Relaxed structures: I4mm Pb2ZrTiO6(110) [perovskite (100)] on Fm-3m MgS(100)

2 cells of Pb2ZrTiO6(110) on 5 of MgS(100), with [001] along [01-3]; the film is strained by +1.9% and −1.2% in the plane and −0.1% along its normal. The learned potential PET-MAD placed the film on the substrate, for up to three pairs of terminations. DFT then relaxed up to 6 Å on each side of the interface, with the rest of the substrate held and the rest of the film rigid, and the same atoms of each slab alone.

The strained slab of I4mm Pb2ZrTiO6(110) [perovskite (100)] alone (60 O, 20 Pb, 10 Ti and 10 Zr atoms), relaxed in r2SCAN+rVV10:
100
Lattice="3.6629 7.3259 0 -7.3259 3.6629 0 0 0 32" pbc="T T F"
O 0.828 3.706 6.86
O 2.842 7.274 6.873
O -3.535 8.267 7.037
O -1.852 2.854 7.081
O -5.442 4.475 7.066
O -0.073 6.368 7.13
Ti -0.763 4.57 7.244
O -2.715 5.494 7.201
Zr -4.647 6.519 7.153
Zr 1.042 8.279 7.169
O -0.893 9.152 7.176
Ti -2.845 10.183 7.213
Pb -3.654 3.74 8.52
Pb -1.823 7.394 8.507
O -0.733 4.456 9.049
O -2.879 10.112 9.01
O -4.729 6.474 9.098
O 1.092 8.15 9.126
Pb 1.826 5.729 9.34
Pb 0.107 2 9.408
O -1.736 2.632 11.115
O 0.949 3.568 11.137
O -5.489 4.636 11.095
Zr -0.98 4.728 11.119
O -2.839 5.475 11.133
O 0.161 6.395 11.089
Ti -4.538 6.55 11.107
O 2.711 7.235 11.116
O -3.705 8.186 11.128
Ti 0.893 8.396 11.114
Zr -2.673 10.162 11.102
O -0.814 9.1 11.157
Pb -3.721 4.043 13.036
Pb 1.774 5.874 13.036
O -4.523 6.296 13.04
O 0.971 8.128 13.04
Pb -0.059 2.211 13.177
O -0.871 4.462 13.167
Pb -1.891 7.705 13.177
O -2.703 9.956 13.167
O -1.678 2.74 15.114
O 0.855 3.574 15.108
O -5.429 4.476 15.106
Ti -0.945 4.751 15.114
O -2.687 5.405 15.116
O 0.065 6.308 15.106
Zr -4.581 6.55 15.114
O 2.807 7.236 15.116
O -3.51 8.235 15.114
Zr 0.914 8.382 15.114
O -0.977 9.069 15.108
Ti -2.776 10.245 15.114
Pb -0.058 2.211 17.052
O -0.86 4.465 17.056
Pb -1.889 7.706 17.052
O -2.692 9.959 17.056
Pb -3.723 4.042 17.193
Pb 1.772 5.873 17.193
O -4.534 6.293 17.184
O 0.96 8.125 17.184
O -1.766 2.645 19.123
O 0.976 3.573 19.132
O -5.341 4.572 19.13
Zr -0.918 4.719 19.13
O -2.808 5.406 19.124
O 0.153 6.403 19.13
Ti -4.607 6.582 19.131
O 2.686 7.237 19.124
O -3.598 8.139 19.123
Ti 0.887 8.414 19.131
O -0.856 9.068 19.132
Zr -2.749 10.213 19.13
Pb -3.77 3.995 21.04
Pb 1.725 5.826 21.04
Pb 0.003 2.192 21.122
O -4.538 6.304 21.075
Pb -1.828 7.687 21.122
O 0.956 8.135 21.075
O -0.818 4.451 21.198
O -2.65 9.945 21.198
O -5.105 4.332 23.05
O 0.39 6.163 23.05
O 0.771 3.293 23.087
O -1.06 8.787 23.087
Ti -0.951 4.734 23.189
O -2.522 5.712 23.231
Zr -4.527 6.569 23.171
O 2.972 7.544 23.231
Zr 0.967 8.4 23.171
Ti -2.782 10.228 23.189
O -1.936 2.928 23.285
O -3.768 8.422 23.285
O -0.527 4.613 25.025
O -2.358 10.107 25.025
Pb 0.059 2.35 25.061
Pb -4.019 3.987 25.088
Pb 1.475 5.818 25.088
O -4.876 6.104 25.139
Pb -1.772 7.844 25.061
O 0.619 7.935 25.139

The interface (35 Mg, 60 O, 20 Pb, 35 S, 10 Ti and 10 Zr atoms), relaxed in r2SCAN+rVV10:
170
Lattice="3.6629 7.3259 0 -7.3259 3.6629 0 0 0 50.4" pbc="T T F"
S -1.833 1.828 6.898
S -5.496 5.491 6.898
S -1.833 5.491 6.898
S 1.83 5.491 6.898
S -1.833 9.153 6.898
Mg -3.666 3.662 7.081
Mg -0.003 3.662 7.081
Mg -3.666 7.325 7.081
Mg -0.003 7.325 7.081
Mg 3.66 7.325 7.081
Mg -1.832 1.831 9.509
Mg -5.495 5.494 9.509
Mg -1.832 5.494 9.509
Mg 1.831 5.494 9.509
Mg -1.832 9.156 9.509
S -3.664 3.66 9.589
S -0.001 3.66 9.589
S -3.664 7.323 9.589
S -0.001 7.323 9.589
S -3.664 10.986 9.589
Mg 0 0 12.153
S -1.832 1.831 12.153
Mg -3.663 3.663 12.153
Mg 0 3.663 12.153
S -5.494 5.494 12.153
S -1.832 5.494 12.153
S 1.831 5.494 12.153
Mg -3.663 7.326 12.153
Mg 0 7.326 12.153
S -1.832 9.157 12.153
S 0 0 14.743
Mg -1.832 1.831 14.743
S -3.663 3.663 14.743
S 0 3.663 14.743
Mg -5.494 5.494 14.743
Mg -1.832 5.494 14.743
Mg 1.831 5.494 14.743
S -3.663 7.326 14.743
S 0 7.326 14.743
Mg -1.832 9.157 14.743
Mg 0 0 17.333
S -1.832 1.831 17.333
Mg -3.663 3.663 17.333
Mg 0 3.663 17.333
S -5.494 5.494 17.333
S -1.832 5.494 17.333
S 1.831 5.494 17.333
Mg -3.663 7.326 17.333
Mg 0 7.326 17.333
S -1.832 9.157 17.333
Mg -1.869 1.795 19.924
S -0.015 3.642 19.907
S -3.636 3.672 19.921
Mg -5.494 5.472 19.936
S -3.675 7.34 19.895
S 0 7.344 19.927
S 3.652 7.313 19.916
Mg -1.781 5.549 19.968
Mg 1.775 5.528 19.978
Mg -1.797 9.14 19.964
Mg -3.695 7.301 22.334
Mg -3.62 3.732 22.402
Mg 0.037 3.659 22.364
Mg 3.574 7.285 22.395
S -5.498 5.456 22.533
S -1.839 1.854 22.632
S -1.807 5.534 22.612
S 1.812 5.453 22.643
S -1.895 9.233 22.619
Mg -0.188 7.522 23.264
O -0.411 7.558 25.274
O 0.879 2.147 25.546
Pb -3.624 7.766 25.502
Pb -1.497 1.837 25.628
Pb -5.502 3.751 25.558
O -2.196 4.093 25.614
Pb -0.112 5.216 25.563
O -3.968 9.999 25.601
O 2.133 4.418 27.202
Zr -0.571 7.999 27.321
O -2.53 8.561 27.331
Ti -2.538 4.364 27.416
O -4.154 5.272 27.38
O -3.401 2.503 27.477
Zr 1.238 2.604 27.508
O -1.278 5.901 27.466
Ti 3.035 6.321 27.505
O -0.703 3.169 27.628
O 1.398 7.123 27.617
O -6.76 4.111 27.662
Pb -1.608 1.887 29.439
O -2.402 4.178 29.425
O -4.112 9.549 29.411
Pb 0.153 5.534 29.534
Pb -3.273 7.351 29.483
O -0.668 7.792 29.499
Pb -5.248 3.688 29.577
O -6.006 5.998 29.563
O -3.292 2.317 31.47
Ti 1.193 2.591 31.478
O -0.55 3.245 31.48
O -6.867 4.243 31.478
Zr -2.444 4.39 31.478
O -4.334 5.077 31.472
O -1.372 6.075 31.478
Zr 3.051 6.222 31.478
O 1.161 6.909 31.472
O -5.123 7.811 31.47
Ti -0.639 8.085 31.478
O -2.381 8.739 31.48
Pb -5.246 3.714 33.416
Pb 0.248 5.546 33.416
O -6.049 5.968 33.42
O -0.554 7.799 33.42
O -2.397 4.133 33.547
O -4.228 9.628 33.547
Pb -1.585 1.882 33.557
Pb -3.417 7.377 33.557
O -3.204 2.412 35.494
Zr 1.219 2.559 35.494
O -0.671 3.246 35.488
O -6.955 4.148 35.486
Ti -2.47 4.422 35.494
O -4.213 5.077 35.496
O -1.46 5.98 35.486
Ti 3.024 6.254 35.494
O 1.282 6.908 35.496
O -5.035 7.906 35.494
Zr -0.612 8.053 35.494
O -2.502 8.74 35.488
Pb -1.583 1.883 37.433
O -2.386 4.136 37.437
Pb -3.415 7.377 37.433
O -4.217 9.631 37.437
Pb -5.248 3.714 37.573
Pb 0.246 5.545 37.573
O -6.06 5.965 37.564
O -0.566 7.796 37.564
O -3.355 2.35 39.466
Ti 1.192 2.61 39.479
O -0.541 3.261 39.465
O -6.859 4.237 39.528
Zr -2.441 4.377 39.481
O -4.332 5.096 39.51
O -1.364 6.068 39.528
Zr 3.053 6.208 39.481
O 1.162 6.927 39.51
O -5.187 7.845 39.466
Ti -0.639 8.104 39.479
O -2.373 8.755 39.465
Pb -5.257 3.683 41.452
Pb 0.238 5.514 41.452
O -6.058 6.04 41.493
O -0.563 7.872 41.493
O -2.414 4.207 41.561
O -4.245 9.702 41.561
Pb -1.557 1.727 41.91
Pb -3.388 7.222 41.91
Ti -2.459 4.4 43.346
Ti 3.036 6.232 43.346
Zr 1.211 2.569 43.442
Zr -0.62 8.063 43.442
O -3.262 2.475 43.525
O -0.667 3.344 43.511
O -7.044 4.212 43.48
O -4.186 5.159 43.485
O -1.55 6.043 43.48
O 1.308 6.99 43.485
O -5.093 7.969 43.525
O -2.498 8.838 43.511

The strained slab of I4mm Pb2ZrTiO6(110) [perovskite (100)] alone (60 O, 20 Pb, 10 Ti and 10 Zr atoms), relaxed in r2SCAN+rVV10:
100
Lattice="3.6629 7.3259 0 -7.3259 3.6629 0 0 0 32" pbc="T T F"
Pb -5.071 3.828 7.034
Pb 0.424 5.66 7.034
O -5.649 6.037 6.98
O -0.155 7.868 6.98
Pb -1.852 1.893 7.06
O -2.744 4.054 7.091
O 2.751 5.885 7.091
Pb -3.683 7.388 7.06
O -0.608 3.577 8.834
O -2.44 9.071 8.833
O 0.018 0.657 8.874
Zr 1.112 2.539 8.942
Ti -2.471 4.413 8.924
O -1.814 6.151 8.874
Ti 3.024 6.245 8.924
Zr -0.72 8.034 8.942
O -3.006 2.246 9.027
O -4.837 7.74 9.027
O -4.403 4.776 9.063
O 1.091 6.608 9.063
O -2.432 4.112 10.912
O -4.263 9.606 10.912
Pb -1.726 1.8 10.99
O -6.022 5.998 11.034
Pb -3.557 7.295 10.99
O -0.527 7.829 11.034
Pb -5.223 3.694 11.071
Pb 0.272 5.526 11.071
O -3.304 2.321 12.976
Ti 1.181 2.595 12.983
O -0.562 3.249 12.985
O -6.879 4.247 12.983
Zr -2.455 4.394 12.983
O -4.346 5.081 12.977
O -1.384 6.079 12.983
Zr 3.039 6.226 12.983
O 1.149 6.913 12.977
O -5.135 7.815 12.976
Ti -0.651 8.089 12.983
O -2.393 8.743 12.985
Pb -5.258 3.718 14.922
Pb 0.236 5.55 14.922
O -6.061 5.972 14.926
O -0.566 7.803 14.926
Pb -1.597 1.886 15.062
O -2.409 4.137 15.053
Pb -3.429 7.38 15.062
O -4.24 9.632 15.053
O -3.216 2.416 17
Zr 1.208 2.563 17
O -0.683 3.25 16.993
O -6.967 4.152 16.992
Ti -2.482 4.426 17
O -4.225 5.08 17.002
O -1.472 5.984 16.992
Ti 3.012 6.258 17
O 1.27 6.912 17.002
O -5.047 7.91 17
Zr -0.624 8.057 17
O -2.514 8.744 16.993
Pb -1.595 1.887 18.938
O -2.398 4.14 18.942
Pb -3.427 7.381 18.938
O -4.229 9.634 18.942
Pb -5.26 3.717 19.079
Pb 0.234 5.549 19.079
O -6.072 5.969 19.069
O -0.577 7.8 19.069
O -3.367 2.354 20.971
Ti 1.181 2.614 20.985
O -0.553 3.265 20.971
O -6.871 4.241 21.034
Zr -2.453 4.381 20.987
O -4.344 5.1 21.015
O -1.376 6.072 21.034
Zr 3.041 6.212 20.987
O 1.151 6.931 21.015
O -5.199 7.848 20.971
Ti -0.651 8.108 20.985
O -2.385 8.759 20.971
Pb -5.269 3.687 22.957
Pb 0.226 5.518 22.957
O -6.07 6.044 22.998
O -0.575 7.876 22.998
O -2.425 4.211 23.066
O -4.257 9.706 23.066
Pb -1.568 1.731 23.415
Pb -3.4 7.225 23.415
Zr 1.199 2.573 24.948
Ti -2.471 4.404 24.851
Ti 3.024 6.236 24.851
Zr -0.632 8.067 24.948
O 0.27 0.553 24.985
O -3.274 2.479 25.03
O -0.678 3.347 25.017
O -4.198 5.163 24.991
O -1.562 6.047 24.985
O 1.296 6.994 24.991
O -5.105 7.973 25.03
O -2.51 8.842 25.017
